Relaxed structures: Fm-3m TiN(100) on R-3m CuGaO2(01-12)

2 cells of TiN(100) on 1 of CuGaO2(01-12), with [011] along [2-1-10]; the film is strained by −0.2% and −1.1% in the plane and +0.4% along its normal. The learned potential PET-MAD placed the film on the substrate, for up to three pairs of terminations. DFT then relaxed up to 6 Å on each side of the interface, with the rest of the substrate held and the rest of the film rigid, and the same atoms of each slab alone.

The interface (9 Cu, 9 Ga, 12 N, 18 O and 12 Ti atoms), relaxed in r2SCAN+rVV10:
60
Lattice="2.96 0 0 0 5.9763 0 0 0 48" pbc="T T F"
O 2.959 1.851 7.414
Cu 0.001 0.082 7.984
Ga 1.479 2.864 8.001
O 0.001 4.229 8.369
O 1.481 2.615 9.918
Cu 1.483 0.838 10.419
Ga 0 3.848 10.353
O 1.481 5.037 10.892
O 0 3.352 12.291
Cu 0 1.578 12.821
Ga 1.48 4.566 12.821
O 0 5.78 13.35
O 1.48 4.085 14.748
Cu 1.48 2.311 15.277
Ga 0 5.299 15.277
O 1.48 0.537 15.806
O 0 4.818 17.204
Ga 1.48 0.056 17.733
Cu 0 3.044 17.733
O 0 1.27 18.263
O 1.48 5.551 19.66
Ga 0 0.789 20.19
Cu 1.48 3.777 20.19
O 1.48 2.003 20.719
O 0 0.308 22.117
Ga 1.48 1.522 22.646
Cu 0 4.51 22.646
O 0 2.735 23.166
O 1.48 1.046 24.579
Ga 0 2.278 25.098
Cu 1.48 5.238 25.079
O 1.48 3.457 25.603
O 0 1.815 27.087
Cu 0 0 27.299
Ga 1.48 3.05 27.591
O 0 4.25 27.891
N 1.48 2.753 29.735
N 1.48 5.788 29.907
Ti 2.96 1.248 30.017
Ti 2.96 4.337 29.96
N 2.959 1.295 32.003
Ti 1.48 2.798 32.015
N 2.959 4.278 32.014
Ti 1.479 5.761 32.042
Ti 0 1.294 34.092
N 1.48 2.786 34.137
Ti 2.96 4.275 34.094
N 1.48 5.774 34.156
N 0.001 1.291 36.232
N 0.001 4.279 36.232
Ti 1.479 2.786 36.262
Ti 1.479 5.774 36.262
Ti 2.959 1.29 38.346
Ti 2.959 4.278 38.346
N 1.481 2.784 38.366
N 1.481 5.772 38.366
Ti 1.482 2.784 40.353
Ti 1.482 5.772 40.353
N 0.003 1.292 40.543
N 0.003 4.28 40.543

The strained slab of Fm-3m TiN(100) alone (12 N and 12 Ti atoms), relaxed in r2SCAN+rVV10:
24
Lattice="2.96 0 0 0 5.9763 0 0 0 24" pbc="T T F"
N 1.48 2.78 6.659
N 1.48 5.769 6.658
Ti 0 1.286 6.836
Ti 0 4.274 6.836
N 0 1.286 8.815
N 0 4.275 8.814
Ti 1.48 2.78 8.852
Ti 1.481 5.769 8.852
Ti 0.001 1.287 10.905
Ti 0.001 4.275 10.905
N 1.481 2.781 10.969
N 1.481 5.769 10.969
N 0.002 1.286 13.047
N 0.002 4.274 13.047
Ti 1.48 2.781 13.077
Ti 1.48 5.769 13.077
Ti 0 1.285 15.161
N 1.482 2.78 15.182
Ti 0 4.274 15.161
N 1.482 5.768 15.182
Ti 1.482 2.779 17.169
Ti 1.482 5.767 17.169
N 0.003 1.287 17.358
N 0.003 4.275 17.358
